Relaxed structures: Pnma SrNbO3(010) on R-3m PtTe(0001)

5 cells of SrNbO3(010) on 12 of PtTe(0001), with [10-1] along [1-210]; the film is strained by +2.5% and −1.4% in the plane and −0.4% along its normal. The learned potential PET-MAD placed the film on the substrate, for up to three pairs of terminations. DFT then relaxed up to 6 Å on each side of the interface, with the rest of the substrate held and the rest of the film rigid, and the same atoms of each slab alone.

The interface (30 Nb, 90 O, 48 Pt, 30 Sr and 48 Te atoms), relaxed in r2SCAN+rVV10:
246
Lattice="7.92 0 0 -3.96 20.5767 0 0 0 38.4" pbc="T T F"
Te 1.974 3.427 7.312
Te 5.934 3.427 7.312
Te -0.006 6.856 7.312
Te 3.954 6.856 7.312
Te 1.974 10.286 7.312
Te 5.934 10.286 7.312
Te -0.006 13.715 7.312
Te 3.954 13.715 7.312
Te -1.986 17.145 7.312
Te 1.974 17.145 7.312
Te -0.006 20.574 7.312
Te 3.954 20.574 7.312
Pt -0.005 2.284 8.547
Pt 3.955 2.284 8.547
Pt 1.975 5.713 8.547
Pt 5.935 5.713 8.547
Pt -0.005 9.143 8.547
Pt 3.955 9.143 8.547
Pt -1.985 12.572 8.547
Pt 1.975 12.572 8.547
Pt -0.005 16.002 8.547
Pt 3.955 16.002 8.547
Pt -1.985 19.431 8.547
Pt 1.975 19.431 8.547
Pt 1.976 1.142 10.035
Pt 5.936 1.142 10.035
Pt -0.004 4.571 10.035
Pt 3.956 4.571 10.035
Pt 1.976 8.001 10.035
Pt 5.936 8.001 10.035
Pt -0.004 11.43 10.035
Pt 3.956 11.43 10.035
Pt -1.984 14.86 10.035
Pt 1.976 14.86 10.035
Pt -0.004 18.289 10.035
Pt 3.956 18.289 10.035
Te 3.956 0 11.288
Te 7.916 0 11.288
Te 1.976 3.43 11.288
Te 5.936 3.43 11.288
Te -0.004 6.859 11.288
Te 3.956 6.859 11.288
Te 1.976 10.289 11.288
Te 5.936 10.289 11.288
Te -0.004 13.718 11.288
Te 3.956 13.718 11.288
Te -1.984 17.148 11.288
Te 1.976 17.148 11.288
Te -0.04 2.266 14.01
Te 3.909 2.266 14.001
Te 1.954 5.708 14.029
Te 5.913 5.718 14.041
Te -0.008 9.137 14.044
Te -0.009 15.934 14.037
Te -1.961 19.382 13.998
Te 1.984 19.412 14.021
Te 3.948 9.17 14.068
Te -2 12.541 14.085
Te 1.949 12.568 14.095
Te 3.958 15.964 14.075
Pt 1.936 1.111 15.225
Pt 5.895 1.145 15.238
Pt 0.015 18.248 15.242
Pt -0.027 4.559 15.26
Pt 3.936 4.558 15.261
Pt 1.972 8.001 15.288
Pt 5.929 8.014 15.292
Pt -0.023 11.411 15.329
Pt 3.932 11.452 15.346
Pt -1.983 14.827 15.324
Pt 1.98 14.858 15.339
Pt 3.967 18.291 15.254
Pt 7.871 0.01 16.701
Pt 1.935 3.392 16.695
Pt 5.895 3.419 16.73
Pt 0 6.836 16.732
Pt 3.96 6.834 16.733
Pt -1.983 17.161 16.709
Pt -0.036 20.55 16.666
Pt 1.944 10.262 16.795
Pt 5.888 10.283 16.801
Pt 0.006 13.715 16.802
Pt 3.958 13.748 16.848
Pt 1.998 17.186 16.75
Te 3.9 2.224 17.943
Te 1.991 5.654 17.945
Te 0.012 16.062 17.944
Te -2.035 19.461 17.933
Te -0.048 2.276 17.989
Te 5.956 5.697 17.985
Te -0.064 9.101 17.969
Te 3.909 9.082 18.018
Te 1.921 19.496 18.02
Te 1.974 12.546 18.057
Te -1.972 12.583 18.056
Te 3.995 16.109 18.071
Sr 4.084 13.748 20.507
Sr 0.258 13.882 20.526
Sr 1.321 1.251 20.872
Sr 5.198 1.374 20.904
Sr 1.333 9.727 20.85
Sr 5.342 9.681 20.903
Sr 1.139 17.726 20.863
Sr -2.734 17.878 20.925
Sr 0.969 5.643 21.045
O 3.451 3.361 21.14
O 6.583 3.424 21.145
Sr 4.939 5.366 21.076
O -0.822 11.409 21.111
O 3.432 11.435 21.126
O 2.405 15.481 21.147
O -1.136 19.8 21.146
O 3.546 20.044 21.119
O 2.643 7.5 21.155
O -0.475 7.755 21.176
O -0.692 16.115 21.165
O 1.083 3.415 22.671
O 5.054 7.57 22.671
O -2.958 15.784 22.667
O 1.132 19.876 22.695
O 3.026 17.796 22.826
O 1.164 11.633 22.901
O -0.871 13.73 22.893
Nb 2.987 15.734 22.947
Nb 3.115 19.868 22.937
O 3.066 1.338 23.022
Nb 3.075 3.386 22.978
Nb 7.022 3.411 22.967
O -0.9 5.507 22.951
Nb -0.869 7.579 22.997
Nb 3.063 7.555 22.977
Nb 3.128 11.632 22.99
Nb -0.84 11.669 22.976
Nb -0.945 15.767 23.009
Nb -0.861 19.854 23.016
O 7.034 1.368 23.126
O 3.088 5.46 23.067
O 3.065 9.562 23.102
O 3.137 13.666 23.104
O -0.886 9.606 23.253
O 5.118 11.621 23.34
O -0.914 17.84 23.251
O 5.043 3.416 23.44
O -2.841 19.844 23.415
O 1.093 7.499 23.47
O 1.019 15.773 23.47
Sr 1.097 1.337 25.009
Sr 5.095 1.338 25.014
O 2.763 3.359 25.004
O -0.609 3.518 24.997
Sr 1.12 5.456 25.033
Sr 5.058 5.46 25.027
O -1.202 7.45 25.018
O 3.376 7.555 25.012
Sr 1.109 9.619 24.991
Sr 5.068 9.568 25.021
O 2.893 11.592 25.018
O -0.616 11.793 25.013
Sr 1.14 13.676 24.978
Sr 5.044 13.664 24.99
O -1.256 15.682 25.006
O 3.296 15.842 24.972
Sr -2.88 17.789 25.03
Sr 1.098 17.808 25.021
O 2.823 19.786 24.983
O -0.57 19.987 25.022
O 5.051 3.281 26.785
O 1.091 7.397 26.785
O 5.051 11.512 26.785
O 1.091 15.627 26.785
O -2.869 19.743 26.785
O 7.168 1.368 26.926
O 3.208 5.484 26.926
O -0.752 9.599 26.926
O 3.208 13.714 26.926
O -0.752 17.83 26.926
Nb 3.071 3.419 27.01
Nb 7.032 3.433 27.01
Nb -0.889 7.534 27.01
Nb 3.072 7.548 27.01
Nb 3.071 11.65 27.01
Nb -0.887 11.663 27.01
Nb -0.889 15.765 27.01
Nb 3.072 15.779 27.01
Nb -0.888 19.894 27.01
Nb 3.071 19.88 27.01
O 2.934 1.369 27.082
O -1.026 5.484 27.082
O 2.934 9.599 27.082
O -1.026 13.715 27.082
O 2.934 17.83 27.082
O 1.091 3.577 27.229
O 5.051 7.693 27.229
O 1.091 11.808 27.229
O -2.869 15.923 27.229
O 1.091 20.038 27.229
O 6.851 3.374 29.01
O 3.249 3.474 29.01
O 2.891 7.49 29.01
O -0.711 7.59 29.01
O -1.069 11.605 29.01
O 3.249 11.705 29.01
O 2.891 15.72 29.01
O -0.711 15.82 29.01
O -1.069 19.836 29.01
O 3.249 19.936 29.01
Sr 1.071 1.409 29.122
Sr 5.02 1.376 29.131
Sr 1.06 5.491 29.131
Sr 5.031 5.525 29.122
Sr 1.071 9.64 29.122
Sr 5.02 9.607 29.131
Sr 1.06 13.722 29.131
Sr 5.031 13.755 29.122
Sr -2.9 17.837 29.131
Sr 1.071 17.871 29.122
O 3.054 1.375 30.891
O 7.014 1.375 30.948
O 1.076 3.436 30.871
Nb 3.076 3.443 30.936
Nb 6.99 3.425 30.937
O -0.906 5.491 30.891
O 3.054 5.49 30.948
Nb 3.03 7.541 30.937
Nb -0.884 7.558 30.936
O 5.036 7.551 30.871
O -0.906 9.605 30.948
O 3.054 9.606 30.891
Nb -0.93 11.656 30.937
O 1.076 11.666 30.871
Nb 3.076 11.674 30.936
O -0.906 13.721 30.891
O 3.054 13.721 30.948
O -2.884 15.782 30.871
Nb -0.884 15.789 30.936
Nb 3.03 15.771 30.937
O -0.906 17.836 30.948
O 3.054 17.837 30.891
Nb -0.93 19.887 30.937
O 1.076 19.897 30.871
Nb 3.076 19.904 30.936
O 5.036 3.432 31.135
O 1.076 7.548 31.135
O 5.036 11.663 31.135
O 1.076 15.778 31.135
O -2.884 19.894 31.135

The strained slab of Pnma SrNbO3(010) alone (30 Nb, 90 O and 30 Sr atoms), relaxed in r2SCAN+rVV10:
150
Lattice="7.92 0 0 -3.96 20.5767 0 0 0 24" pbc="T T F"
O 3.405 3.45 6.974
O 6.691 3.402 6.975
O 2.73 7.517 6.975
O -0.554 7.566 6.974
O -1.229 11.634 6.975
O 3.405 11.682 6.975
O 2.731 15.746 6.975
O -0.555 15.795 6.975
O -1.23 19.865 6.975
O 3.406 19.913 6.975
Sr 1.086 1.233 7.131
Sr 5.051 1.504 7.136
Sr 5.046 5.347 7.131
Sr 1.091 5.619 7.136
Sr 1.086 9.462 7.131
Sr 5.051 9.736 7.136
Sr 5.046 13.579 7.13
Sr 1.091 13.849 7.136
Sr 1.086 17.692 7.131
Sr -2.869 17.966 7.136
O 1.089 3.436 8.605
O 5.049 7.552 8.604
O 1.089 11.667 8.605
O -2.871 15.782 8.604
O 1.089 19.897 8.604
O 3.055 1.367 8.885
Nb 3.058 3.418 8.904
Nb 7.041 3.425 8.904
O -0.905 5.482 8.884
Nb -0.902 7.533 8.903
Nb 3.081 7.541 8.903
O 3.055 9.597 8.883
Nb 3.058 11.649 8.904
Nb -0.879 11.656 8.904
O -0.905 13.713 8.885
Nb -0.902 15.764 8.903
Nb 3.081 15.771 8.904
O 3.055 17.828 8.883
Nb -0.879 19.887 8.904
Nb 3.058 19.879 8.903
O 7.043 1.367 8.962
O 3.083 5.482 8.961
O -0.876 9.597 8.961
O 3.083 13.713 8.963
O -0.877 17.828 8.96
O 5.049 3.406 9.232
O 1.089 7.521 9.232
O 5.049 11.635 9.232
O 1.089 15.752 9.232
O -2.871 19.867 9.232
O 2.804 3.381 10.896
O -0.638 3.494 10.896
O -1.156 7.496 10.895
O 3.322 7.609 10.896
O 2.804 11.611 10.896
O -0.638 11.724 10.896
O -1.156 15.727 10.895
O 3.322 15.84 10.896
O 2.804 19.841 10.895
O -0.638 19.954 10.896
Sr 1.096 1.335 11.004
Sr 5.07 1.352 11.015
Sr 5.055 5.45 11.004
Sr 1.11 5.468 11.015
Sr 1.095 9.565 11.004
Sr 5.07 9.583 11.016
Sr 1.11 13.698 11.015
Sr 5.056 13.681 11.004
Sr -2.85 17.814 11.016
Sr 1.096 17.796 11.005
O 5.043 3.295 12.7
O 1.083 7.41 12.7
O 5.043 11.525 12.7
O 1.083 15.641 12.7
O -2.877 19.756 12.7
O 7.16 1.382 12.84
O 3.2 5.497 12.84
O -0.759 9.612 12.84
O 3.2 13.727 12.84
O -0.76 17.843 12.84
Nb 3.063 3.432 12.924
Nb 7.025 3.446 12.925
Nb -0.897 7.547 12.924
Nb 3.065 7.561 12.925
Nb -0.895 11.676 12.925
Nb 3.063 11.663 12.924
Nb -0.897 15.778 12.924
Nb 3.065 15.792 12.925
Nb -0.895 19.907 12.925
Nb 3.063 19.893 12.924
O 2.926 1.382 12.997
O -1.034 5.497 12.997
O 2.926 9.613 12.997
O -1.034 13.728 12.997
O 2.926 17.843 12.997
O 1.084 3.59 13.143
O 5.044 7.706 13.143
O 1.084 11.821 13.143
O -2.876 15.936 13.143
O 1.084 20.052 13.143
O 6.843 3.388 14.924
O 3.242 3.488 14.925
O 2.883 7.503 14.924
O -0.718 7.603 14.925
O -1.077 11.618 14.924
O 3.242 11.718 14.925
O 2.883 15.734 14.924
O -0.718 15.834 14.925
O -1.077 19.849 14.924
O 3.242 19.949 14.925
Sr 1.063 1.423 15.036
Sr 5.012 1.389 15.046
Sr 1.052 5.505 15.046
Sr 5.023 5.538 15.036
Sr 5.012 9.62 15.046
Sr 1.063 9.653 15.036
Sr 1.052 13.735 15.046
Sr 5.023 13.768 15.036
Sr -2.908 17.851 15.046
Sr 1.063 17.884 15.036
O 3.046 1.388 16.805
O 1.068 3.449 16.785
O -0.914 5.504 16.805
O 5.028 7.564 16.785
O 3.046 9.619 16.805
O 1.068 11.68 16.785
O -0.914 13.734 16.805
O -2.892 15.795 16.785
O 3.046 17.85 16.805
O 1.068 19.91 16.785
O 7.006 1.388 16.862
Nb 6.982 3.438 16.851
Nb 3.069 3.456 16.851
O 3.046 5.503 16.862
Nb -0.891 7.571 16.851
Nb 3.022 7.554 16.851
O -0.914 9.618 16.862
Nb -0.938 11.669 16.851
Nb 3.069 11.687 16.851
O 3.046 13.734 16.862
Nb -0.891 15.802 16.851
Nb 3.022 15.784 16.851
O -0.914 17.849 16.862
Nb -0.938 19.9 16.851
Nb 3.069 19.917 16.851
O 5.028 3.446 17.049
O 1.068 7.561 17.049
O 5.028 11.676 17.049
O 1.068 15.792 17.049
O -2.892 19.907 17.049

The interface (30 Nb, 90 O, 48 Pt, 30 Sr and 48 Te atoms), relaxed in r2SCAN+rVV10:
246
Lattice="7.92 0 0 -3.96 20.5767 0 0 0 38.4" pbc="T T F"
Te 1.974 3.427 7.472
Te 5.934 3.427 7.472
Te -0.006 6.856 7.472
Te 3.954 6.856 7.472
Te 1.974 10.286 7.472
Te 5.934 10.286 7.472
Te -0.006 13.715 7.472
Te 3.954 13.715 7.472
Te -1.986 17.145 7.472
Te 1.974 17.145 7.472
Te -0.006 20.574 7.472
Te 3.954 20.574 7.472
Pt -0.005 2.284 8.707
Pt 3.955 2.284 8.707
Pt 1.975 5.713 8.707
Pt 5.935 5.713 8.707
Pt -0.005 9.143 8.707
Pt 3.955 9.143 8.707
Pt -1.985 12.572 8.707
Pt 1.975 12.572 8.707
Pt -0.005 16.002 8.707
Pt 3.955 16.002 8.707
Pt -1.985 19.431 8.707
Pt 1.975 19.431 8.707
Pt 1.976 1.142 10.194
Pt 5.936 1.142 10.194
Pt -0.004 4.571 10.194
Pt 3.956 4.571 10.194
Pt 1.976 8.001 10.194
Pt 5.936 8.001 10.194
Pt -0.004 11.43 10.194
Pt 3.956 11.43 10.194
Pt -1.984 14.86 10.194
Pt 1.976 14.86 10.194
Pt -0.004 18.289 10.194
Pt 3.956 18.289 10.194
Te 3.956 0 11.447
Te 7.916 0 11.447
Te 1.976 3.43 11.447
Te 5.936 3.43 11.447
Te -0.004 6.859 11.447
Te 3.956 6.859 11.447
Te 1.976 10.289 11.447
Te 5.936 10.289 11.447
Te -0.004 13.718 11.447
Te 3.956 13.718 11.447
Te -1.984 17.148 11.447
Te 1.976 17.148 11.447
Te -0.044 9.13 14.115
Te 3.914 9.132 14.118
Te -0.017 2.24 14.248
Te 2.019 5.64 14.18
Te 5.986 5.641 14.181
Te -2.019 12.577 14.21
Te 1.94 12.583 14.211
Te 3.942 2.258 14.26
Te -0.052 16.005 14.309
Te 3.907 15.993 14.306
Te -1.885 19.444 14.312
Te 2.078 19.453 14.315
Pt 1.938 7.976 15.325
Pt 5.894 7.976 15.321
Pt -0.039 11.409 15.396
Pt 3.916 11.411 15.397
Pt 1.97 1.171 15.547
Pt 0.042 4.535 15.451
Pt 4.005 4.556 15.458
Pt -2.023 14.825 15.528
Pt 1.932 14.832 15.532
Pt 5.924 1.178 15.552
Pt 0.098 18.304 15.559
Pt 4.049 18.289 15.554
Pt -0.049 6.882 16.782
Pt 3.914 6.897 16.81
Pt 1.933 10.22 16.811
Pt 5.896 10.221 16.802
Pt 3.943 0.038 17.04
Pt 7.897 0.035 17.014
Pt 2.031 3.506 16.997
Pt 5.98 3.507 17.012
Pt -0.059 13.621 16.978
Pt 3.895 13.63 16.972
Pt -1.87 17.117 16.995
Pt 2.077 17.113 17.021
Te 1.911 5.902 18.134
Te 5.884 5.913 18.149
Te -0.049 9.122 18.09
Te 3.92 9.156 18.107
Te 0.09 2.358 18.195
Te 4.036 2.367 18.245
Te -2.103 12.398 18.174
Te 1.877 12.397 18.193
Te 0.166 15.879 18.228
Te 4.156 15.893 18.198
Te -2.058 19.408 18.196
Te 1.925 19.412 18.223
Nb 1.238 7.137 20.922
O 3.21 7.147 20.909
Nb 5.169 7.114 20.924
O -0.745 11.24 20.912
Nb 1.215 11.258 20.945
Nb 5.205 11.256 20.94
Nb 1.104 3.008 20.988
Nb 5.085 3.018 20.988
O 7.031 3.051 21.003
O 1.261 9.212 21.043
O 3.068 15.349 20.998
Nb -2.87 15.381 21.004
Nb 1.114 15.399 21.001
Nb -2.736 19.498 20.989
O -0.752 19.48 21.013
Nb 1.2 19.485 20.988
O 1.177 0.935 21.069
O 5.146 0.934 21.129
O 5.078 5.033 21.1
O -0.752 7.129 21.12
O 5.214 9.209 21.1
O 3.214 11.264 21.145
O 5.118 13.366 21.115
O -2.799 17.429 21.136
O 1.17 17.427 21.088
O 1.155 5.03 21.15
O 1.13 13.357 21.163
O 3.081 3.016 21.279
O -0.884 15.38 21.275
O 3.204 19.479 21.263
Sr -0.755 9.189 22.748
Sr 3.204 9.197 22.749
Sr 3.149 0.968 22.818
Sr 7.092 0.961 22.815
Sr -0.822 5.09 22.779
Sr 3.146 5.099 22.798
Sr -0.816 13.313 22.809
Sr 3.135 13.305 22.784
Sr -0.817 17.441 22.817
Sr 3.137 17.44 22.824
O 5.027 7.087 22.919
O 1.362 7.176 22.917
O 1.059 11.225 22.936
O 5.333 11.306 22.934
O 0.933 2.918 22.966
O 5.247 3.009 22.972
O 1.297 15.445 22.991
O 4.886 15.362 22.99
O 1.039 19.418 22.999
O -2.572 19.517 22.994
O -0.792 7.254 24.744
O 3.137 3.134 24.758
O 3.169 11.368 24.752
O -0.823 15.474 24.766
O 3.166 19.59 24.771
O 5.03 0.958 24.918
Nb 1.163 3.019 24.933
Nb 5.114 3.003 24.935
O 1.067 5.075 24.877
Nb 1.181 7.122 24.908
Nb 5.157 7.14 24.91
O 5.042 9.195 24.877
Nb 5.143 11.239 24.915
Nb 1.197 11.256 24.917
O 1.079 13.311 24.896
Nb -2.799 15.375 24.942
Nb 1.155 15.358 24.942
O -2.883 17.426 24.919
Nb -2.775 19.468 24.944
Nb 1.191 19.482 24.945
O 5.24 5.075 25.024
O 1.287 9.195 25.016
O 5.231 13.312 25.035
O 1.272 0.962 25.059
O 1.268 17.423 25.071
O 7.099 2.912 25.206
O 3.165 7.021 25.158
O -0.795 11.152 25.175
O 3.14 15.27 25.225
O -0.798 19.379 25.225
Sr 3.187 0.906 26.897
Sr 7.16 0.91 26.883
Sr -0.773 5.021 26.897
Sr 3.2 5.025 26.883
Sr -0.76 9.141 26.883
Sr 3.187 9.137 26.897
Sr -0.773 13.252 26.897
Sr 3.2 13.256 26.883
Sr -0.76 17.371 26.883
Sr 3.187 17.367 26.897
O 4.875 2.935 26.951
O 1.391 3.149 26.953
O 0.915 7.05 26.951
O 5.351 7.264 26.953
O 4.875 11.165 26.951
O 1.391 11.379 26.953
O 0.914 15.281 26.951
O -2.569 15.495 26.953
O -3.045 19.396 26.951
O 1.391 19.61 26.953
O 7.104 2.861 28.678
O 3.144 6.976 28.678
O -0.816 11.091 28.678
O 3.144 15.207 28.678
O -0.816 19.322 28.678
O 1.308 0.964 28.836
O 5.268 5.08 28.836
O 1.308 9.195 28.836
O 5.268 13.31 28.836
O 1.308 17.426 28.836
Nb 1.171 3.036 28.966
Nb 5.11 3.021 28.962
Nb 1.15 7.136 28.962
Nb 5.131 7.151 28.966
Nb 1.171 11.266 28.966
Nb 5.11 11.252 28.962
Nb -2.789 15.382 28.966
Nb 1.15 15.367 28.962
Nb -2.81 19.483 28.962
Nb 1.171 19.497 28.966
O 4.974 0.967 29.058
O 1.014 5.082 29.058
O 4.974 9.198 29.058
O 1.014 13.313 29.058
O -2.946 17.428 29.058
O 3.144 3.176 29.192
O -0.816 7.291 29.192
O 3.144 11.407 29.192
O -0.816 15.522 29.192
O 3.144 19.637 29.192
Sr 7.081 1.15 30.742
Sr 3.121 5.265 30.742
Sr -0.839 9.381 30.742
Sr 3.121 13.496 30.742
Sr -0.839 17.611 30.742
Sr 3.034 0.949 30.775
Sr -0.926 5.064 30.775
Sr 3.033 9.18 30.775
Sr -0.927 13.295 30.775
Sr 3.034 17.41 30.775
O 0.933 2.844 30.934
O 5.441 3.125 30.93
O 4.893 6.96 30.934
O 1.481 7.24 30.93
O 0.933 11.075 30.934
O 5.441 11.356 30.93
O 4.893 15.19 30.934
O 1.481 15.471 30.93
O 0.933 19.306 30.934
O -2.479 19.586 30.93

The strained slab of Pnma SrNbO3(010) alone (30 Nb, 90 O and 30 Sr atoms), relaxed in r2SCAN+rVV10:
150
Lattice="7.92 0 0 -3.96 20.5767 0 0 0 24" pbc="T T F"
O 7.108 3.028 6.926
O 3.148 7.144 6.926
O -0.812 11.259 6.926
O 3.148 15.374 6.926
O -0.812 19.49 6.926
O 1.171 0.974 7.122
O 5.131 5.089 7.122
O 1.171 9.204 7.122
O 5.131 13.32 7.122
O 1.171 17.435 7.122
O 5.123 0.973 7.182
Nb 1.142 3.026 7.157
O 3.148 3.037 7.225
Nb 5.152 3.043 7.157
O 1.163 5.089 7.182
Nb 5.102 7.142 7.157
O -0.812 7.152 7.225
Nb 1.192 7.158 7.157
O 5.123 9.204 7.182
Nb 1.142 11.257 7.157
O 3.148 11.267 7.224
Nb 5.152 11.273 7.157
O 1.163 13.319 7.182
Nb -2.818 15.373 7.157
O -0.812 15.383 7.224
Nb 1.192 15.389 7.157
O -2.797 17.435 7.182
Nb -2.768 19.504 7.157
Nb 1.142 19.488 7.157
O 3.148 19.498 7.224
Sr 3.149 1.006 8.946
Sr 7.1 0.964 8.937
Sr -0.811 5.122 8.946
Sr 3.14 5.079 8.937
Sr -0.82 9.194 8.937
Sr 3.149 9.237 8.946
Sr 3.14 13.309 8.937
Sr -0.811 13.352 8.947
Sr -0.82 17.425 8.936
Sr 3.149 17.467 8.946
O 0.982 2.976 9.063
O 5.325 3.07 9.063
O 4.942 7.092 9.063
O 1.365 7.185 9.063
O 0.982 11.207 9.063
O 5.325 11.3 9.063
O 4.943 15.322 9.063
O 1.365 15.415 9.063
O 0.983 19.438 9.063
O -2.595 19.531 9.063
O 3.154 3.158 10.833
O -0.806 7.273 10.833
O 3.154 11.388 10.833
O -0.806 15.503 10.833
O 3.154 19.619 10.833
O 5.014 0.968 10.997
O 1.054 5.083 10.998
O 5.014 9.199 10.998
O 1.055 13.314 10.998
O -2.905 17.429 10.997
O 1.293 0.968 11.144
Nb 1.176 3.029 11.059
Nb 5.133 3.015 11.058
O 5.253 5.084 11.144
Nb 1.173 7.131 11.058
Nb 5.136 7.145 11.059
O 1.292 9.199 11.144
Nb 5.133 11.246 11.058
Nb 1.176 11.26 11.059
O 5.252 13.314 11.144
Nb -2.783 15.375 11.059
Nb 1.173 15.361 11.058
O 1.293 17.43 11.144
Nb -2.787 19.477 11.058
Nb 1.177 19.491 11.059
O 7.113 2.903 11.294
O 3.154 7.018 11.294
O -0.807 11.134 11.294
O 3.154 15.249 11.294
O -0.807 19.364 11.294
Sr 3.187 0.91 13.019
Sr 7.16 0.914 13.006
Sr -0.773 5.025 13.019
Sr 3.2 5.029 13.006
Sr -0.76 9.145 13.006
Sr 3.187 9.141 13.019
Sr -0.773 13.256 13.019
Sr 3.2 13.26 13.006
Sr -0.76 17.375 13.006
Sr 3.187 17.371 13.019
O 4.875 2.939 13.073
O 1.392 3.153 13.075
O 0.915 7.054 13.073
O 5.352 7.268 13.075
O 4.875 11.169 13.073
O 1.392 11.383 13.075
O 0.915 15.285 13.073
O -2.568 15.499 13.075
O -3.045 19.4 13.073
O 1.392 19.614 13.075
O 7.104 2.865 14.8
O 3.144 6.98 14.8
O -0.815 11.095 14.8
O 3.144 15.211 14.8
O -0.815 19.326 14.8
O 1.309 0.968 14.958
O 5.269 5.084 14.958
O 1.309 9.199 14.958
O 5.269 13.314 14.958
O 1.309 17.43 14.958
Nb 1.171 3.039 15.089
Nb 5.111 3.025 15.085
Nb 1.151 7.141 15.085
Nb 5.131 7.155 15.089
Nb 1.171 11.27 15.089
Nb 5.111 11.256 15.085
Nb -2.789 15.386 15.089
Nb 1.151 15.371 15.085
Nb -2.809 19.486 15.085
Nb 1.171 19.501 15.089
O 4.975 0.971 15.18
O 1.015 5.086 15.18
O 4.975 9.202 15.18
O 1.015 13.317 15.18
O -2.945 17.432 15.18
O 3.145 3.18 15.315
O -0.815 7.295 15.315
O 3.145 11.411 15.315
O -0.815 15.526 15.315
O 3.145 19.641 15.315
Sr 3.034 0.953 16.898
Sr 7.082 1.154 16.864
Sr -0.926 5.068 16.898
Sr 3.122 5.269 16.864
Sr 3.034 9.184 16.898
Sr -0.838 9.385 16.864
Sr -0.926 13.299 16.898
Sr 3.122 13.5 16.864
Sr 3.034 17.414 16.898
Sr -0.838 17.615 16.864
O 0.934 2.848 17.057
O 5.441 3.129 17.052
O 4.894 6.964 17.057
O 1.481 7.244 17.052
O 0.934 11.079 17.057
O 5.441 11.36 17.052
O 4.894 15.194 17.057
O 1.481 15.475 17.052
O 0.934 19.31 17.057
O -2.479 19.59 17.052
